Relaxed structures: amorphous Si70N30 at 2.607 g/cm³

A learned potential made each cell by melting and quenching, and DFT then relaxed it at 0 K.

A cell of the glass, at a fixed density (30 N and 70 Si atoms), relaxed in r2SCAN+rVV10:
100
Lattice="11.4975 0 0 0 11.4975 0 0 0 11.4975" pbc="T T T"
Si 4.079 0.543 0.189
Si 8.008 1.239 0.216
Si 9.955 5.791 0.18
Si 9.707 11.208 0.175
N 3.774 6.583 0.326
Si 11.002 3.781 0.358
N 5.893 4.743 0.688
N 8.28 5.817 0.693
Si 7.719 7.452 0.762
Si 1.702 3.885 1.025
Si 3.625 9.803 1.011
N 0.542 8.118 1.279
Si 9.16 2.82 1.392
Si 5.044 6.124 1.394
Si 6.202 0.373 1.501
N 0.854 0.644 1.493
Si 2.352 1.584 1.515
Si 7.455 4.512 1.5
N 6.145 7.497 1.453
N 8.951 8.244 1.668
Si 10.492 7.379 1.839
N 6.911 10.235 1.753
N 9.834 10.762 1.875
Si 5.623 9.076 2.037
Si 1.751 8.934 2.265
Si 8.515 9.754 2.377
Si 11.338 11.266 2.645
N 4.579 5.952 3.085
N 6.93 4.427 3.168
Si 1.871 4.414 3.274
N 0.833 9.998 3.285
N 2.762 8.054 3.411
Si 3.287 2.458 3.507
Si 9.595 2.626 3.624
Si 5.521 1.459 3.686
Si 2.997 6.375 3.788
N 5.467 8.969 3.761
Si 7.349 2.977 4.086
Si 5.915 5.509 4.088
Si 10.534 6.525 4.066
N 8.266 9.455 4.076
Si 11.237 4.258 4.432
Si 3.885 9.031 4.38
Si 10.371 0.646 4.511
N 7.041 6.788 4.477
N 3.209 10.626 4.459
Si 6.886 8.502 4.615
Si 1.523 10.324 4.876
Si 8.468 6.091 5.188
Si 9.417 10.06 5.262
Si 4.418 0.06 5.372
N 5.266 4.773 5.54
N 2.89 6.421 5.542
Si 2.4 2.219 5.661
Si 11.12 8.188 5.739
N 1.252 8.841 5.82
Si 0.607 0.711 5.993
Si 8.359 3.867 5.972
N 3.983 8.705 6.117
N 2.585 3.832 6.264
Si 3.745 5.122 6.28
N 6.694 8.864 6.269
Si 2.541 7.877 6.489
Si 5.248 9.725 6.73
N 8.667 6.864 6.759
Si 6.313 4.131 6.868
Si 10.68 4.149 6.888
Si 3.396 0.996 7.442
Si 10.31 6.543 7.376
Si 8.769 10.641 7.427
Si 7.541 7.946 7.451
Si 1.475 4.181 7.598
Si 5.41 2.115 7.811
Si 10.841 0.227 7.937
N 4.079 5.585 7.937
N 2.182 7.584 8.171
N 8.443 9.149 8.314
Si 7.07 0.59 8.352
Si 5.727 5.601 8.538
Si 10.067 2.44 8.564
N 6.43 7.194 8.564
Si 2.565 5.929 8.72
Si 5.542 10.389 8.948
Si 2.347 2.635 9.067
Si 2.121 8.778 9.487
Si 3.346 11.019 9.459
Si 7.832 2.418 9.726
Si 10.459 6.926 9.742
Si 0.123 10.382 9.8
Si 6.105 8.332 9.861
Si 9.015 8.721 9.88
Si 4.497 2.432 10.021
Si 0.277 2.53 10.108
Si 5.935 4.197 10.496
N 10.001 9.967 10.49
N 7.585 8.32 10.782
Si 4.013 8.122 10.949
Si 2.411 5.719 11.131
Si 0.831 7.466 11.144
Si 0.263 0.627 11.344

A cell of the glass, at a fixed density (30 N and 70 Si atoms), relaxed in r2SCAN+rVV10:
100
Lattice="11.4975 0 0 0 11.4975 0 0 0 11.4975" pbc="T T T"
Si 7.184 5.605 0.009
Si 2.544 0.91 0.93
Si 6.576 10.78 0.939
Si 9.296 5.434 1.114
Si 2.766 3.205 1.282
Si 10.144 7.744 1.335
Si 0.947 8.475 1.355
N 4.408 3.854 1.499
Si 7.571 1.251 1.649
Si 1.986 6.437 1.551
Si 4.248 7.052 1.635
Si 4.39 11.195 1.661
N 1.614 0.538 2.385
Si 3.932 9.101 2.537
N 6.57 2.301 2.665
N 1.745 3.379 2.697
Si 5.496 3.621 2.846
Si 1.13 10.408 2.786
N 8.525 0.816 3.042
N 6.588 4.974 3.032
Si 6.191 9.407 2.958
N 10.934 10.459 3.12
Si 8.334 4.846 3.229
Si 5.741 6.471 3.322
N 6.82 7.807 3.257
Si 1.269 1.872 3.429
Si 1.283 4.906 3.416
Si 10.421 8.792 3.394
Si 10.074 0.382 3.617
N 11.05 1.837 3.551
Si 7.649 2.01 4.028
Si 4.349 11.489 4.006
N 8.927 6.219 4.106
N 8.731 3.405 4.174
N 4.57 3.535 4.331
N 11.19 4.698 4.269
N 9.006 8.992 4.312
Si 8.023 7.617 4.427
N 11.408 7.64 4.384
Si 2.673 9.734 4.372
Si 10.402 3.135 4.536
Si 10.458 6.213 4.879
N 2.087 1.969 5.009
Si 3.898 2.022 4.992
N 5.344 6.343 5.017
Si 6.339 10.556 5.123
N 9.655 0.019 5.247
Si 1.394 7.946 5.314
Si 4.498 4.896 5.447
Si 2.366 5.769 5.362
Si 8.761 10.093 5.588
Si 6.615 1.219 6.03
N 10.86 2.392 6.088
N 7.531 7.562 6.081
Si 1.1 2.547 6.349
N 4.922 1.764 6.411
Si 5.844 7.303 6.42
Si 10.235 0.854 6.622
N 10.072 6.43 6.593
Si 5.16 9.521 6.882
N 5.048 4.406 7.014
N 9.401 9.285 7.019
Si 1.479 4.636 7.15
Si 8.857 7.621 7.189
N 11.463 11.27 7.333
Si 1.407 8.287 7.646
Si 5.039 2.855 7.729
Si 10.884 5.391 7.749
N 1.582 1.799 7.819
Si 3.083 9.873 8.026
Si 8.384 0.47 8.084
Si 5.557 5.681 8.109
Si 10.462 10.087 8.146
Si 1.39 0.166 8.273
Si 6.64 10.374 8.584
Si 2.216 3.057 8.834
N 8.281 7.333 8.794
N 6.292 2.664 8.909
N 3.861 2.632 8.994
Si 9.443 4.178 9.051
Si 7.973 2.377 9.178
Si 7.69 5.698 9.212
Si 0.592 6.732 9.176
N 9.542 11.132 9.197
Si 7.522 8.575 9.841
Si 11.259 8.708 9.854
Si 5.122 2.186 10.142
Si 4.338 5.779 10.103
Si 3.894 9.336 10.192
Si 5.347 11.216 10.394
Si 1.039 0.21 10.69
Si 2.061 5.889 10.729
Si 10.061 0.019 10.805
Si 1.332 3.709 10.924
Si 1.668 9.504 10.931
Si 5.603 7.484 11.118
Si 10.406 3.87 11.213
Si 9.331 9.276 11.282
Si 8.886 2.03 11.37
Si 5.329 4.098 11.49

A cell of the glass, at a fixed density (30 N and 70 Si atoms), relaxed in r2SCAN+rVV10:
100
Lattice="11.4975 0 0 0 11.4975 0 0 0 11.4975" pbc="T T T"
Si 4.901 4.076 0.023
Si 6.529 1.573 0.206
Si 2.381 0.541 0.251
N 6.459 11.407 0.702
N 9.719 2.854 0.96
Si 3.727 10.245 1.1
Si 0.71 7.323 1.329
Si 1.504 4.292 1.511
Si 10.655 4.341 1.489
N 7.03 2.39 1.628
Si 11.143 9.478 1.577
Si 2.058 2.106 1.91
Si 7.568 5.478 2.01
Si 7.746 8.655 2.005
Si 8.68 2.083 2.148
Si 6.096 3.788 2.086
Si 4.124 6.94 2.22
Si 2.504 8.554 2.187
Si 7.128 10.905 2.278
N 8.499 0.382 2.64
Si 6.284 7.179 2.869
Si 2.963 5.139 3.218
Si 9.575 5.623 3.211
Si 9.728 8.052 3.154
Si 4.312 11.07 3.264
Si 3.565 1.815 3.617
Si 0.262 10.745 3.576
N 9.291 2.413 3.724
N 5.999 10.992 3.66
Si 0.901 1.507 3.802
Si 4.708 3.734 3.94
Si 8.848 0.826 4.299
Si 1.993 9.326 4.311
N 3.379 10.382 4.609
N 0.208 2.862 4.756
N 9.534 4.919 4.841
Si 10.047 3.286 4.963
N 2.307 1.536 5.084
Si 6.689 6.912 5.101
N 7.445 1.158 5.264
Si 6.216 11.463 5.341
Si 9.645 8.874 5.428
Si 10.457 11.036 5.43
Si 2.453 5.589 5.512
Si 3.179 0.135 5.764
Si 8.203 5.281 5.942
N 4.796 0.638 6.145
Si 1.284 2.734 6.089
Si 4.628 6.366 6.084
N 7.107 3.924 6.219
Si 5.4 4.167 6.177
Si 1.655 7.732 6.168
Si 7.488 8.699 6.292
N 6.623 10.2 6.408
Si 7.71 2.337 6.497
N 9.427 2.69 6.542
N 2.11 4.14 6.599
Si 10.882 7.715 7.037
N 2.212 11.167 7.108
Si 0.536 0.167 7.289
N 0.426 1.933 7.386
N 4.606 3.158 7.368
Si 3.672 8.025 7.444
Si 5.11 1.533 7.616
N 6.853 1.627 7.847
Si 9.321 6.108 7.875
Si 10.255 2.21 7.999
Si 3.224 3.979 8.026
N 7.094 8.401 7.989
Si 6.13 9.839 8.044
N 4.397 9.524 8.081
N 9.417 0.726 8.546
Si 3.215 10.75 8.503
N 4.117 0.746 8.832
Si 3.698 6.117 8.778
Si 11.05 8.92 9.028
Si 7.722 0.789 9.09
Si 10.708 11.164 9.137
Si 7.514 7.184 9.157
Si 10.691 4.922 9.34
N 10.124 3.227 9.437
N 6.662 10.879 9.374
N 2.842 3.147 9.557
Si 1.415 5.888 9.555
Si 1.609 9.674 9.9
Si 3.678 1.739 10.18
Si 5.762 5.946 10.19
N 7.854 1.697 10.563
Si 8.956 3.047 10.829
Si 2.597 4.374 10.864
Si 2.111 7.66 10.925
Si 6.391 10.142 11.001
N 5.086 2.333 11.057
Si 10.242 8.261 11.136
Si 7.937 5.19 11.199
Si 7.931 8.44 11.156
Si 10.131 5.93 11.338
Si 0.304 11.081 11.259
Si 4.437 7.581 11.423
N 4.858 9.35 11.49

A cell of the glass, at a fixed density (30 N and 70 Si atoms), relaxed in r2SCAN+rVV10:
100
Lattice="11.4975 0 0 0 11.4975 0 0 0 11.4975" pbc="T T T"
Si 8.888 0.018 0.07
N 4.082 2.838 0.08
Si 0.052 6.032 0.16
Si 2.438 6.095 0.164
Si 5.354 7.662 0.214
Si 3.06 11.082 0.217
Si 7.845 7.353 0.286
Si 3.198 8.768 0.274
Si 11.204 3.707 0.396
N 1.293 3.03 0.668
N 4.536 0.286 0.837
N 7.349 0.122 0.888
Si 0.199 10.528 0.97
N 1.604 0.11 1.069
N 10.216 11.444 1.184
Si 7.041 5.336 1.283
Si 4.428 1.871 1.544
Si 1.499 1.698 1.73
N 0.478 9.304 2.218
Si 5.162 6.498 2.258
Si 7.914 8.296 2.345
Si 7.231 0.844 2.446
Si 2.861 6.202 2.434
Si 10.729 6.173 2.387
N 3.034 2.099 2.518
Si 2.19 8.746 2.483
Si 10.136 0.872 2.628
N 8.667 1.81 2.653
N 5.819 1.873 2.655
N 0.112 1.751 2.755
Si 8.659 5.173 3.106
Si 10.829 8.402 3.188
N 9.187 9.057 3.178
N 2.345 4.818 3.394
N 7.176 11.05 3.655
Si 2.949 3.234 3.838
Si 0.638 5.02 3.816
Si 6.155 7.951 3.813
Si 8.713 2.969 3.984
Si 0.194 2.854 4.104
Si 3.189 10.312 4.085
N 9.971 11.432 4.073
Si 5.65 10.312 4.311
Si 8.678 10.337 4.269
Si 5.692 2.186 4.398
N 4.476 3.407 4.623
N 1.736 2.434 4.844
N 10.188 2.573 4.891
Si 7.701 6.518 4.922
N 7.327 2.599 5.007
Si 10.282 0.937 5.445
Si 1.929 0.81 5.518
Si 11.232 7.979 5.522
Si 3.235 8.678 5.818
N 8.574 9.743 5.921
Si 5.509 0.397 6.046
Si 0.705 5.895 5.956
N 0.296 0.444 6.087
Si 4.493 4.379 6.115
Si 3.043 6.267 6.163
Si 9 8.045 6.248
N 9.014 0.787 6.548
Si 7.49 1.636 6.478
Si 6.575 5.273 6.565
Si 1.218 9.02 6.965
Si 3.551 0.81 7.317
Si 8.849 10.771 7.331
Si 4.788 8.809 7.534
Si 0.287 11.101 7.653
N 7.503 2.432 8.036
Si 3.937 3.015 8.044
Si 6.129 7.011 7.995
Si 0.373 5.235 8.194
Si 7.712 4.163 8.322
N 10.287 10.346 8.263
Si 3.368 7.018 8.39
Si 8.205 7.761 8.487
N 7.595 11.134 8.47
Si 1.118 7.491 8.771
Si 1.862 3.5 8.955
Si 0.685 1.458 9.147
Si 9.805 4.697 9.2
Si 7.551 1.215 9.26
Si 2.648 11.323 9.419
Si 4.454 9.686 9.648
Si 7.486 9.785 9.573
Si 4.973 6.24 9.915
Si 10.238 9.449 9.857
N 6.083 1.272 10.193
Si 10.273 2.401 10.176
Si 5.155 2.749 10.174
Si 9.673 6.959 10.235
Si 1.579 9.284 10.179
N 8.897 1.343 10.393
Si 6.527 4.553 10.44
N 5.991 10.042 10.446
N 8.817 10.045 10.677
N 0.076 9.855 10.883
Si 2.58 3.764 11.254
Si 5.945 0.02 11.383

A cell of the glass, at a fixed density (30 N and 70 Si atoms), relaxed in r2SCAN+rVV10:
100
Lattice="11.4975 0 0 0 11.4975 0 0 0 11.4975" pbc="T T T"
Si 0.441 4.336 0.088
N 8.36 7.4 0.126
Si 6.994 6.33 0.342
Si 0.21 6.662 0.276
Si 5.772 10.669 0.307
N 3.364 5.482 0.383
Si 2.814 9.843 0.378
Si 3.433 1.132 0.451
Si 8.423 9.09 0.453
Si 10.086 3.084 0.589
Si 0.429 10.478 0.555
Si 6.933 1.115 0.742
N 4.079 10.989 0.666
N 3.244 8.288 1.069
N 6.812 9.497 1.096
Si 2.324 4.477 1.397
N 6.074 6.933 1.74
Si 5.805 3.903 2.096
Si 10.298 9.64 2.114
Si 8.798 0.161 2.189
Si 3.759 2.848 2.22
Si 6.273 8.534 2.388
Si 2.292 1.016 2.592
Si 0.205 7.719 2.61
Si 9.718 2.292 2.667
Si 3.38 8.041 2.744
Si 6.385 1.022 3.044
Si 5.453 5.956 3.083
N 4.76 9.065 3.144
Si 0.481 2.395 3.413
Si 7.537 3.059 3.432
N 1.765 8.364 3.352
N 7.549 11.252 3.416
N 3.832 6.517 3.476
Si 1.285 4.612 3.599
N 7.495 8.42 3.636
Si 4.265 0.87 4.028
Si 8.796 5.102 4.176
Si 10.963 5.953 4.182
Si 7.254 6.833 4.453
Si 7.593 9.921 4.522
Si 4.631 10.079 4.544
Si 10.656 10.206 4.656
Si 2.909 5.839 4.837
Si 11.433 0.949 5.114
Si 1.842 8.629 5.055
N 3.213 9.648 5.446
N 6.112 9.904 5.488
N 9.052 10.066 5.464
N 0.314 9.241 5.628
Si 7.994 3.447 5.663
N 2.209 7.112 5.823
Si 3.771 2.245 5.889
Si 9.719 2.006 6.272
Si 1.487 1.985 6.495
Si 3.926 4.532 6.503
Si 11.033 5.679 6.635
Si 7.268 6.995 6.816
Si 6.229 9.145 7.059
Si 3.415 10.231 7.071
Si 8.953 10.599 7.099
N 9.019 0.822 7.335
Si 11.33 3.447 7.301
Si 0.396 9.534 7.342
Si 1.498 6.688 7.387
Si 4.286 0.838 7.642
Si 6.768 3.452 7.68
Si 5.753 5.502 7.66
N 1.791 10.537 7.672
N 4.624 9.169 7.834
N 7.474 10.061 7.863
N 10.334 9.963 7.976
Si 9.226 6.093 8.151
N 1.027 8.155 8.196
Si 2.04 0.66 8.295
Si 2.714 4.93 8.514
Si 8.648 3.814 8.941
Si 8.931 1.424 8.975
Si 5.953 1.698 9.015
Si 1.004 3.639 9.378
N 7.377 0.783 9.524
Si 7.27 10.529 9.499
Si 4.439 9.061 9.556
Si 10.194 10.322 9.683
N 10.178 0.566 9.831
Si 1.35 8.664 9.806
Si 5.592 6.186 9.935
N 2.851 9.539 10.143
N 4.395 7.452 10.163
N 5.751 10.057 10.156
Si 1.715 1.595 10.339
N 8.643 9.892 10.401
Si 4.112 4.569 10.528
N 0.067 9.659 10.463
Si 9.55 6.502 10.68
N 1.511 7.259 10.769
Si 11.111 1.106 11.204
Si 5.247 2.594 11.216
Si 8.446 4.459 11.17
Si 3.151 7.094 11.335

A cell of the glass, at a fixed density (30 N and 70 Si atoms), relaxed in r2SCAN+rVV10:
100
Lattice="11.4975 0 0 0 11.4975 0 0 0 11.4975" pbc="T T T"
Si 2.463 3.393 0.099
Si 11.176 1.404 0.515
Si 1.641 5.529 0.473
Si 4.635 3.282 0.795
Si 9.314 2.764 1.017
N 5.957 8.921 1
N 8.198 10.679 1.079
Si 9.655 5.055 1.169
Si 2.487 8.784 1.173
Si 9.865 10.11 1.225
N 11.163 11.287 1.176
N 2.714 10.502 1.295
Si 5.348 7.351 1.414
Si 7.413 5.254 1.75
N 3.657 7.619 1.827
Si 1.662 2.075 1.914
Si 6.931 9.924 2.033
Si 1.252 11.238 1.971
N 1.228 8.136 2.141
Si 2.251 6.609 2.509
N 6.47 6.556 2.557
N 9.995 9.185 2.674
Si 8.805 1.697 2.978
Si 4.891 3.392 3.168
Si 0.13 8.873 3.216
Si 5.401 11.363 3.21
Si 7.262 3.516 3.285
Si 10.526 4.978 3.261
Si 3.671 1.444 3.359
N 0.885 10.43 3.471
Si 0.429 3.169 3.566
Si 8.498 8.966 3.558
Si 3.475 5.036 4.094
Si 7.199 7.134 4.095
Si 7.095 0.96 4.328
Si 0.595 6.272 4.295
Si 10.58 1.59 4.56
N 0.008 7.915 4.646
Si 8.702 4.556 4.709
Si 0.681 11.319 4.914
Si 8.012 10.498 5.23
Si 1.535 4.252 5.292
N 7.909 6.019 5.27
Si 5.617 10.401 5.331
Si 2.75 0.859 5.424
Si 5.632 8.147 5.473
Si 4.107 6.478 5.808
Si 9.437 2.857 6.125
N 0.254 10.26 6.235
Si 0.221 8.503 6.256
Si 7.396 1.742 6.594
Si 2.374 7.691 6.827
Si 1.831 2.362 6.889
Si 7.997 6.376 6.995
Si 4.208 11.299 7.004
Si 8.467 11.279 7.331
N 6.323 2.566 7.724
Si 9.994 7.534 7.74
Si 6.283 7.91 7.698
Si 0.124 11.161 7.686
N 10.079 0.386 7.812
N 1.177 1.038 7.936
N 8.045 4.85 7.856
Si 4.745 5.653 8.011
Si 3.576 9.261 8.087
Si 9.485 3.877 8.166
Si 4.937 1.729 8.447
Si 6.567 4.164 8.433
N 3.205 4.917 8.441
Si 1.824 6.049 8.388
Si 3.13 3.217 8.559
Si 7.664 9.509 8.674
Si 11.034 5.563 8.754
N 9.304 8.682 9.001
N 0.284 10.092 9.086
N 9.048 2.602 9.327
Si 9.988 1.166 9.367
Si 1.501 1.225 9.654
Si 1.929 9.798 9.684
Si 4.887 7.285 9.932
Si 10.278 9.864 9.91
N 2.322 2.685 10.004
N 6.864 10.062 10.129
N 6.846 4.003 10.156
N 9.303 11.323 10.201
N 11.428 1.399 10.295
N 2.407 11.38 10.252
Si 2.504 7.015 10.368
Si 7.899 2.703 10.641
N 6.977 1.242 10.91
Si 5.21 1.433 10.904
Si 9.264 7.639 10.929
Si 5.435 9.382 10.873
N 2.085 8.61 10.957
Si 7.793 11.235 10.994
Si 10.998 5.961 11.056
N 5.455 6.436 11.386
N 10.191 9.082 11.4
Si 3.709 11.092 11.39
Si 6.066 4.833 11.48
